Relaxed structures from a DFT study of gaseous SiH3(tBu); name: (tert-butyl)silane

They can include metastable forms and fragments. An ion may have rearranged or come apart. Learned potentials proposed many of the starting structures.

The neutral form of SiH3(tBu) (4 C, 12 H and 1 Si atoms, singlet), relaxed in ωB97X-D3(BJ):
17
pbc="F F F"
Si -0.311 -1.665 -0.521
H -1.683 -1.783 -1.09
H -0.196 -2.6 0.633
H 0.671 -2.075 -1.562
C 1.44 0.187 0.613
C 0.02 0.105 0.033
C -1.011 0.492 1.105
C -0.108 1.038 -1.181
H 1.562 -0.478 1.483
H 2.201 -0.092 -0.135
H 1.662 1.217 0.947
H -0.946 -0.167 1.987
H -0.84 1.528 1.449
H -2.041 0.435 0.717
H 0.081 2.085 -0.885
H 0.616 0.779 -1.971
H -1.118 0.994 -1.623

The cation of SiH3(tBu) (4 C, 12 H and 1 Si atoms, charge +1, doublet), relaxed in ωB97X-D3(BJ):
17
pbc="F F F"
Si -0.317 -1.724 -0.533
H -1.692 -1.63 -1.049
H -0.15 -2.464 0.729
H 0.737 -1.924 -1.542
C 1.457 0.148 0.617
C 0.054 0.295 0.091
C -1.046 0.456 1.106
C -0.116 1.006 -1.225
H 1.526 -0.524 1.485
H 2.18 -0.149 -0.157
H 1.764 1.155 0.968
H -0.95 -0.229 1.961
H -0.945 1.485 1.511
H -2.052 0.386 0.669
H 0.048 2.084 -1.017
H 0.632 0.711 -1.976
H -1.131 0.917 -1.637
